Relaxed surfaces of NMn7Ga (P4mm)

Miller indices refer to the conventional cell with roughly a = 4.0 Å, c = 7.8 Å. A slab's termination, or an adsorbate's site, needn't be the most stable one. Unless it was free, the lattice is the bulk crystal's, which may come from another functional.

A (001) slab (2 Ga, 14 Mn and 2 N atoms, net moment 6.4 μB), relaxed in r2SCAN with the first 9 atoms held:
18
Lattice="3.994 0 0 0 3.994 0 0 0 27.5203" pbc="T T F"
Mn 1.997 0 10.914
Mn 0 1.997 10.914
Mn 0 0 12.764
Ga 1.997 1.997 12.756
N 0 0 14.766
Mn 1.997 0 14.756
Mn 0 1.997 14.756
Mn 0 0 16.727
Mn 1.997 1.997 16.721
N 0 0 7.116
Mn 1.997 0 7.255
Mn 0 1.997 7.255
Mn 0 0 9.09
Mn 1.997 1.997 9.133
Mn 1.997 0 18.485
Mn 0 1.997 18.485
Ga 1.997 1.997 20.203
Mn 0 0 20.336
